Relaxed surfaces of SnAs (C2/m)

Miller indices refer to the conventional cell with roughly a = 16.9 Å, b = 4.1 Å, c = 10.2 Å, beta = 99.6°. A slab's termination, or an adsorbate's site, needn't be the most stable one. Unless it was free, the lattice is the bulk crystal's, which may come from another functional.

A (20-1) slab (12 As and 12 Sn atoms), relaxed in r2SCAN:
24
Lattice="4.0701 0 0 2.035 12.0979 0 0 0 27.0495" pbc="T T F"
As 4.07 5.573 7.158
As 2.035 1.846 7.971
As 2.035 9.294 8.036
Sn 2.035 4.447 8.431
Sn 4.07 7.723 8.699
Sn 4.07 1.386 9.623
Sn 2.035 10.704 10.313
Sn 2.035 4.375 11.273
Sn 4.07 7.635 11.543
As 4.07 2.793 11.908
As 4.07 10.243 11.967
As 2.035 6.522 12.825
As 2.035 0.864 14.224
As 4.07 4.593 15.141
As 2.035 9.241 15.083
Sn 2.035 11.848 15.507
Sn 2.035 3.011 15.776
Sn 4.07 8.78 16.736
Sn 4.07 6 17.426
Sn 2.035 11.761 18.351
Sn 2.035 2.938 18.618
As 4.07 10.19 19.014
As 2.035 5.54 19.079
As 4.07 1.813 19.891
